Relaxed structures from a DFT study of these cases:
- MoOCl4 adsorbed on a full inhibitor layer of butanal (bound by butanal → C4H7O* + ½ H2; 4.0 per nm²) on bare W(110)
- the reaction [C4H7O]* + MoOCl4 → Cl* + [C4H7O]MoOCl3* at a full inhibitor layer of butanal (bound by butanal → C4H7O* + ½ H2; 4.0 per nm²) on bare W(110)
- the reaction MoOCl4 → MoOCl3* + Cl* at a full inhibitor layer of butanal (bound by butanal → C4H7O* + ½ H2; 4.0 per nm²) on bare W(110)
- MoOCl4 adsorbed on a full inhibitor layer of butanal (bound by butanal → C4H7O* + ½ H2; 4.0 per nm²), less one molecule per cell, on bare W(110)
- the reaction MoOCl4 → MoOCl3* + Cl* at a full inhibitor layer of butanal (bound by butanal → C4H7O* + ½ H2; 4.0 per nm²), less one molecule per cell, on bare W(110)

They can include metastable forms and reference structures, such as a clean host or a free molecule. Learned potentials proposed many of the starting structures, and made any amorphous part.

A slab (C20Cl4H35MoO6W84, net moment 1.7 μB), relaxed in r2SCAN+rVV10 with the first 42 atoms held:
150
Lattice="12.9382 0 0 -5.9863 11.47 0 0 0 25" pbc="T T F"
W 3.862 0.273 6
W 11.586 0.819 6
W 6.373 1.365 6
W 1.159 1.912 6
W 8.883 2.458 6
W 3.669 3.004 6
W -1.545 3.55 6
W 6.179 4.096 6
W 0.965 4.643 6
W 8.69 5.189 6
W 3.476 5.735 6
W -1.738 6.281 6
W 5.986 6.827 6
W 0.772 7.374 6
W 8.497 7.92 6
W 3.283 8.466 6
W -1.931 9.012 6
W 5.793 9.558 6
W 0.579 10.104 6
W -4.635 10.651 6
W 3.09 11.197 6
W 0 0 8.235
W 7.724 0.546 8.235
W 2.51 1.092 8.235
W 10.235 1.639 8.235
W 5.021 2.185 8.235
W -0.193 2.731 8.235
W 7.531 3.277 8.235
W 2.317 3.823 8.235
W 10.042 4.37 8.235
W 4.828 4.916 8.235
W -0.386 5.462 8.235
W 7.338 6.008 8.235
W 2.124 6.554 8.235
W -3.09 7.101 8.235
W 4.635 7.647 8.235
W -0.579 8.193 8.235
W 7.145 8.739 8.235
W 1.931 9.285 8.235
W -3.283 9.832 8.235
W 4.441 10.378 8.235
W -0.772 10.924 8.235
W 6.377 1.36 10.404
W 1.184 1.907 10.44
W 8.715 5.208 10.42
W 3.857 0.251 10.472
W 11.59 0.831 10.509
W 8.893 2.458 10.476
W 3.67 3.02 10.48
W -1.541 3.559 10.483
W 6.191 4.09 10.471
W 0.957 4.668 10.509
W 3.496 5.728 10.476
W -1.726 6.276 10.479
W 5.968 6.825 10.481
W 0.763 7.38 10.481
W 8.488 7.93 10.473
W 3.263 8.482 10.512
W -1.962 8.991 10.462
W 5.799 9.556 10.467
W 0.574 10.099 10.477
W -4.647 10.651 10.488
W 3.077 11.202 10.479
W 12.929 0.009 12.642
W 7.666 0.584 12.626
W 2.542 1.082 12.641
W 5.051 2.157 12.607
W 7.509 3.248 12.571
W 2.311 3.807 12.632
W 10.017 4.377 12.624
W 7.32 5.965 12.583
W 4.603 7.626 12.648
W -0.59 8.208 12.631
W -0.829 10.856 12.571
W 10.161 1.622 12.697
W -0.092 2.746 12.711
W -0.414 5.398 12.716
W -3.099 7.043 12.732
W 7.077 8.767 12.687
W 1.866 9.28 12.721
W -3.325 9.816 12.745
W 4.475 10.454 12.714
W 4.818 4.905 12.801
W 2.168 6.633 12.754
O 10.361 3.163 14.264
O 5.958 8.061 14.323
O 2.048 10.851 14.281
O 3.527 4.137 14.356
O -0.358 7.202 14.435
C 3.998 1.722 14.543
C -1.219 3.53 14.535
C 4.41 3.109 14.632
C 6.434 5.684 14.633
C 6.885 7.065 14.594
C 1.03 7.556 14.57
C 3.369 11.315 14.554
H 2.873 1.619 14.654
O -2.929 6.878 14.652
H 5.335 5.68 14.838
C -0.406 2.363 14.889
C 1.893 6.444 14.949
C 4.293 10.26 14.926
H 9.357 0.775 15.133
H 11.89 1.518 15.127
H 1.158 8.499 15.115
H 7.185 3.733 15.233
H -1.146 4.41 15.184
H 1.305 5.571 15.234
H 3.765 9.349 15.197
Cl -3.478 9.699 15.171
H -1.261 11.248 15.189
H 7.661 7.385 15.287
H 5.114 3.37 15.418
H 6.415 10.534 15.38
C 4.724 0.822 15.534
H 8.274 5.07 15.532
H 5.776 1.127 15.563
C 7.22 4.781 15.581
H 3.598 7.57 15.643
H 1.259 3.438 15.75
H 1.395 1.694 15.808
C 0.688 2.519 15.924
H 3.682 5.849 15.925
C 3.004 6.705 15.948
C 5.437 10.573 15.883
Mo -2.083 7.635 16.098
H 11.309 0.129 16.25
H 5.602 8.597 16.759
Cl -0.536 9.216 16.809
H 3.104 0.476 16.938
C 4.11 0.899 16.929
C 6.73 4.875 17.024
H 5.682 4.577 17.118
Cl -1.085 5.831 17.146
C 5.462 9.63 17.081
H 4.046 1.941 17.259
C 0.143 2.484 17.352
H 6.819 5.901 17.386
C 2.493 6.893 17.375
H 1.811 7.741 17.449
H -0.619 3.246 17.509
H -0.301 1.509 17.569
H 4.522 9.687 17.637
H 4.708 0.345 17.651
H 7.325 4.238 17.681
H 1.948 6.009 17.711
Cl -3.703 7.725 17.722
H 6.279 9.883 17.759
H 0.944 2.652 18.075
H 3.329 7.062 18.059

A slab (C20H35O5W84), relaxed in r2SCAN+rVV10 with the first 42 atoms held:
144
Lattice="12.9382 0 0 -5.9863 11.47 0 0 0 25" pbc="T T F"
W 3.862 0.273 6
W 11.586 0.819 6
W 6.373 1.365 6
W 1.159 1.912 6
W 8.883 2.458 6
W 3.669 3.004 6
W -1.545 3.55 6
W 6.179 4.096 6
W 0.965 4.643 6
W 8.69 5.189 6
W 3.476 5.735 6
W -1.738 6.281 6
W 5.986 6.827 6
W 0.772 7.374 6
W 8.497 7.92 6
W 3.283 8.466 6
W -1.931 9.012 6
W 5.793 9.558 6
W 0.579 10.104 6
W -4.635 10.651 6
W 3.09 11.197 6
W 0 0 8.235
W 7.724 0.546 8.235
W 2.51 1.092 8.235
W 10.235 1.639 8.235
W 5.021 2.185 8.235
W -0.193 2.731 8.235
W 7.531 3.277 8.235
W 2.317 3.823 8.235
W 10.042 4.37 8.235
W 4.828 4.916 8.235
W -0.386 5.462 8.235
W 7.338 6.008 8.235
W 2.124 6.554 8.235
W -3.09 7.101 8.235
W 4.635 7.647 8.235
W -0.579 8.193 8.235
W 7.145 8.739 8.235
W 1.931 9.285 8.235
W -3.283 9.832 8.235
W 4.441 10.378 8.235
W -0.772 10.924 8.235
W 6.371 1.344 10.405
W 1.177 1.912 10.446
W 8.704 5.188 10.403
W -1.939 9.024 10.449
W 3.862 0.265 10.464
W 11.598 0.833 10.509
W 8.885 2.439 10.48
W 3.656 3.019 10.479
W -1.543 3.561 10.477
W 6.182 4.091 10.469
W 0.951 4.664 10.505
W 3.493 5.724 10.466
W -1.734 6.285 10.488
W 5.971 6.824 10.481
W 0.757 7.386 10.495
W 8.493 7.911 10.474
W 3.264 8.475 10.511
W 5.803 9.558 10.479
W 0.59 10.112 10.512
W -4.65 10.652 10.48
W 3.093 11.19 10.485
W 2.525 1.048 12.636
W 5.042 2.16 12.581
W 7.497 3.263 12.55
W 10.007 4.41 12.618
W 7.333 5.959 12.611
W -3.138 7.107 12.587
W 4.62 7.588 12.64
W -3.326 9.817 12.614
W -0.81 10.881 12.624
W 10.184 1.641 12.657
W -0.085 2.746 12.728
W 2.329 3.806 12.661
W -0.445 5.409 12.72
W -0.635 8.214 12.666
W 7.086 8.774 12.726
W 1.931 9.202 12.734
W 4.405 10.43 12.716
W 6.917 11.454 12.665
W 7.666 0.601 12.762
W 4.829 4.904 12.78
W 2.211 6.57 12.756
O 10.364 3.187 14.262
O -0.33 6.952 14.288
O 5.957 8.029 14.337
O 3.613 3.964 14.371
C 9.144 0.263 14.533
C 3.961 1.534 14.504
C -1.218 3.523 14.548
H 2.822 1.489 14.607
C 6.42 5.641 14.646
C 6.885 7.024 14.614
C 0.997 7.398 14.555
O 7.792 0.579 14.71
C 4.441 2.887 14.665
C 3.506 10.291 14.717
H -1.11 11.01 14.786
C -0.415 2.353 14.917
H 5.325 5.634 14.856
C 1.898 6.297 14.923
H 2.519 9.773 14.863
H 9.781 0.975 15.07
H 11.893 1.502 15.184
H 7.166 3.681 15.223
H -1.138 4.42 15.171
H 1.324 5.41 15.198
H 0.995 8.277 15.208
H 7.633 7.34 15.34
C 4.633 0.474 15.362
H 5.152 3.106 15.457
H 8.252 5.006 15.545
H 1.368 3.352 15.631
C 7.195 4.722 15.585
H 5.599 0.846 15.71
H 3.429 7.561 15.738
C 0.691 2.547 15.935
H 3.718 5.845 15.939
H 4.761 9.005 15.94
H 5.244 10.67 15.891
H 1.298 1.637 15.958
C 2.94 6.612 15.972
C 4.364 10.018 15.953
H -3.152 11.03 16.146
C 3.76 0.008 16.521
C 6.69 4.786 17.025
H 5.638 4.496 17.094
H -1.709 10.733 17.128
H 3.497 0.854 17.162
C 3.597 10.282 17.247
C 0.148 2.82 17.338
H 2.741 9.607 17.333
H 3.213 11.304 17.281
H -0.429 3.747 17.369
H 6.772 5.804 17.414
C 2.344 6.647 17.379
H 1.537 7.38 17.453
H 1.925 5.672 17.642
H -0.508 2.01 17.664
H 7.266 4.126 17.676
H 0.961 2.909 18.063
H 3.1 6.903 18.126
H 4.233 10.128 18.122

A slab (C20Cl4H35MoO6W84), relaxed in r2SCAN+rVV10 with the first 42 atoms held:
150
Lattice="12.9382 0 0 -5.9863 11.47 0 0 0 25" pbc="T T F"
W 3.862 0.273 6
W 11.586 0.819 6
W 6.373 1.365 6
W 1.159 1.912 6
W 8.883 2.458 6
W 3.669 3.004 6
W -1.545 3.55 6
W 6.179 4.096 6
W 0.965 4.643 6
W 8.69 5.189 6
W 3.476 5.735 6
W -1.738 6.281 6
W 5.986 6.827 6
W 0.772 7.374 6
W 8.497 7.92 6
W 3.283 8.466 6
W -1.931 9.012 6
W 5.793 9.558 6
W 0.579 10.104 6
W -4.635 10.651 6
W 3.09 11.197 6
W 0 0 8.235
W 7.724 0.546 8.235
W 2.51 1.092 8.235
W 10.235 1.639 8.235
W 5.021 2.185 8.235
W -0.193 2.731 8.235
W 7.531 3.277 8.235
W 2.317 3.823 8.235
W 10.042 4.37 8.235
W 4.828 4.916 8.235
W -0.386 5.462 8.235
W 7.338 6.008 8.235
W 2.124 6.554 8.235
W -3.09 7.101 8.235
W 4.635 7.647 8.235
W -0.579 8.193 8.235
W 7.145 8.739 8.235
W 1.931 9.285 8.235
W -3.283 9.832 8.235
W 4.441 10.378 8.235
W -0.772 10.924 8.235
W 6.375 1.346 10.418
W 1.175 1.907 10.436
W 8.697 5.197 10.406
W 3.297 8.481 10.446
W 3.854 0.262 10.463
W 11.596 0.822 10.504
W 8.885 2.446 10.483
W 3.669 3.01 10.474
W -1.546 3.554 10.468
W 6.181 4.098 10.494
W 0.939 4.641 10.48
W 3.478 5.731 10.495
W -1.707 6.269 10.462
W 5.966 6.818 10.517
W 0.777 7.376 10.491
W 8.449 7.929 10.457
W -1.927 9.017 10.473
W 5.793 9.552 10.481
W 0.584 10.11 10.499
W -4.644 10.649 10.496
W 3.092 11.205 10.467
W -3.103 7.152 12.505
W 12.911 0.007 12.621
W 10.227 1.67 12.647
W 5.004 2.131 12.635
W 7.463 3.211 12.56
W 2.288 3.801 12.586
W 9.948 4.402 12.64
W 2.146 6.6 12.641
W 4.591 7.631 12.639
W 1.966 9.271 12.607
W -0.769 10.893 12.633
W 2.531 1.064 12.658
W -0.106 2.739 12.749
W -0.417 5.402 12.708
W 7.345 5.951 12.725
W -3.301 9.848 12.699
W 7.734 0.604 12.809
W 4.817 4.861 12.821
W -0.647 8.158 12.791
W 7.056 8.77 12.771
W 4.392 10.445 12.764
O 9.186 5.874 13.926
O 10.327 3.187 14.267
O 3.44 4.179 14.352
O 5.805 7.958 14.361
C -1.285 3.641 14.528
Cl 0.433 9.627 14.482
C 9.404 0.321 14.569
H 2.722 1.712 14.621
C 3.86 1.76 14.557
C 4.309 3.138 14.636
H 1.975 5.648 14.574
O -0.488 6.64 14.573
C 6.695 6.93 14.648
O 8.026 0.532 14.729
C 6.252 5.55 14.687
C -0.393 2.553 14.942
H 5.15 5.542 14.854
Mo -2.5 7.562 14.883
Cl -4.333 9.313 14.915
C 4.01 10.49 14.937
H 9.955 1.182 14.967
H -1.287 4.535 15.156
H 11.979 1.68 15.263
H 6.977 3.586 15.267
C 1.795 6.494 15.267
H 3.244 9.797 15.294
H -1.62 11.287 15.311
H 4.986 3.38 15.449
H 7.461 7.213 15.365
C 0.518 6.858 15.465
H 5.977 11.188 15.512
C 4.478 0.86 15.616
H 1.247 3.776 15.63
C 7.032 4.628 15.625
H 8.086 4.902 15.579
H 5.555 1.058 15.658
H 3.81 6.942 15.805
C 5.174 10.556 15.918
H 1.39 2.074 16.003
C 0.677 2.901 15.955
H 5.611 9.56 16.008
C 2.844 6.801 16.298
H 0.204 7.441 16.325
Cl -1.684 9.062 16.513
Cl -2.666 5.987 16.691
H 2.606 7.762 16.767
H 3.165 4.747 16.925
H 2.817 0.68 17.003
C 3.851 1.034 16.996
C 6.587 4.708 17.082
H 10.312 0.605 17.235
H 5.546 4.405 17.219
H 3.855 2.083 17.31
C 0.101 3.14 17.35
C 4.75 11.069 17.293
H -0.559 4.01 17.367
C 2.942 5.719 17.373
H 6.688 5.732 17.452
H 4.399 0.452 17.738
H -0.477 2.274 17.682
H 7.215 4.068 17.705
H 3.986 10.418 17.727
H 1.993 5.627 17.905
H 5.597 11.099 17.982
H 0.902 3.306 18.074
H 3.724 5.953 18.097

A slab (C20Cl4H35MoO6W84, net moment 1.7 μB), relaxed in r2SCAN+rVV10 with the first 42 atoms held:
150
Lattice="12.9382 0 0 -5.9863 11.47 0 0 0 25" pbc="T T F"
W 3.862 0.273 6
W 11.586 0.819 6
W 6.373 1.365 6
W 1.159 1.912 6
W 8.883 2.458 6
W 3.669 3.004 6
W -1.545 3.55 6
W 6.179 4.096 6
W 0.965 4.643 6
W 8.69 5.189 6
W 3.476 5.735 6
W -1.738 6.281 6
W 5.986 6.827 6
W 0.772 7.374 6
W 8.497 7.92 6
W 3.283 8.466 6
W -1.931 9.012 6
W 5.793 9.558 6
W 0.579 10.104 6
W -4.635 10.651 6
W 3.09 11.197 6
W 0 0 8.235
W 7.724 0.546 8.235
W 2.51 1.092 8.235
W 10.235 1.639 8.235
W 5.021 2.185 8.235
W -0.193 2.731 8.235
W 7.531 3.277 8.235
W 2.317 3.823 8.235
W 10.042 4.37 8.235
W 4.828 4.916 8.235
W -0.386 5.462 8.235
W 7.338 6.008 8.235
W 2.124 6.554 8.235
W -3.09 7.101 8.235
W 4.635 7.647 8.235
W -0.579 8.193 8.235
W 7.145 8.739 8.235
W 1.931 9.285 8.235
W -3.283 9.832 8.235
W 4.441 10.378 8.235
W -0.772 10.924 8.235
W 6.374 1.348 10.417
W 1.175 1.907 10.437
W 8.698 5.196 10.407
W 3.294 8.48 10.449
W 3.853 0.264 10.464
W 11.595 0.822 10.504
W 8.884 2.446 10.484
W 3.668 3.011 10.475
W -1.547 3.554 10.47
W 6.182 4.099 10.496
W 0.942 4.641 10.475
W 3.478 5.731 10.491
W -1.714 6.265 10.452
W 5.969 6.819 10.52
W 0.775 7.377 10.488
W 8.458 7.926 10.465
W -1.923 9.022 10.468
W 5.795 9.549 10.48
W 0.585 10.114 10.497
W -4.643 10.647 10.499
W 3.091 11.205 10.468
W -3.071 7.153 12.503
W 12.906 0.013 12.62
W 10.222 1.669 12.648
W 5.002 2.132 12.636
W 7.462 3.215 12.559
W 2.288 3.803 12.588
W 9.953 4.406 12.642
W 2.142 6.593 12.643
W 4.585 7.634 12.641
W 1.955 9.265 12.614
W -0.768 10.899 12.63
W 2.527 1.065 12.659
W -0.421 5.411 12.691
W 7.355 5.958 12.727
W -0.614 8.143 12.735
W -3.319 9.847 12.706
W 7.731 0.603 12.808
W -0.11 2.744 12.75
W 4.818 4.87 12.825
W 7.052 8.77 12.778
W 4.389 10.443 12.759
O 9.213 5.904 13.94
O 10.305 3.183 14.272
O 3.44 4.183 14.354
O 5.794 7.969 14.365
C -1.31 3.631 14.541
H 1.898 5.658 14.548
Cl 0.396 9.603 14.481
C 9.397 0.313 14.568
H 2.718 1.718 14.622
C 3.857 1.763 14.56
C 4.308 3.14 14.638
O -0.576 6.652 14.587
C 6.692 6.948 14.647
O 8.018 0.518 14.726
C 6.251 5.565 14.678
H 5.147 5.563 14.842
C -0.412 2.549 14.942
Cl -4.36 9.364 14.945
C 4.003 10.48 14.933
H 9.945 1.172 14.972
Mo -2.59 7.557 15.01
H -1.31 4.529 15.162
H 11.969 1.668 15.255
H 6.956 3.599 15.274
C 1.716 6.484 15.272
H 3.235 9.789 15.289
H -1.636 11.286 15.322
H 7.444 7.232 15.378
H 4.985 3.381 15.45
C 0.441 6.845 15.479
H 5.971 11.173 15.508
C 4.472 0.861 15.62
H 1.215 3.783 15.643
C 7.016 4.642 15.627
H 8.073 4.907 15.588
H 5.551 1.051 15.656
H 3.734 6.924 15.802
C 5.166 10.543 15.915
H 1.374 2.08 16.005
C 0.653 2.9 15.96
H 5.6 9.547 16.005
C 2.772 6.778 16.301
H 0.137 7.411 16.354
Cl -1.714 9.055 16.613
Cl -2.825 6.003 16.8
H 2.534 7.734 16.779
H 3.109 4.721 16.915
H 2.816 0.706 17.014
C 3.852 1.05 17.001
C 6.555 4.737 17.078
H 10.323 0.6 17.234
H 5.507 4.451 17.2
H 3.868 2.1 17.308
C 4.745 11.057 17.29
C 0.066 3.125 17.353
H -0.605 3.987 17.37
C 2.882 5.689 17.368
H 6.667 5.761 17.444
H 4.397 0.467 17.745
H -0.506 2.251 17.676
H 7.163 4.092 17.714
H 3.97 10.416 17.719
H 1.937 5.589 17.906
H 5.591 11.072 17.981
H 0.858 3.297 18.085
H 3.666 5.925 18.089
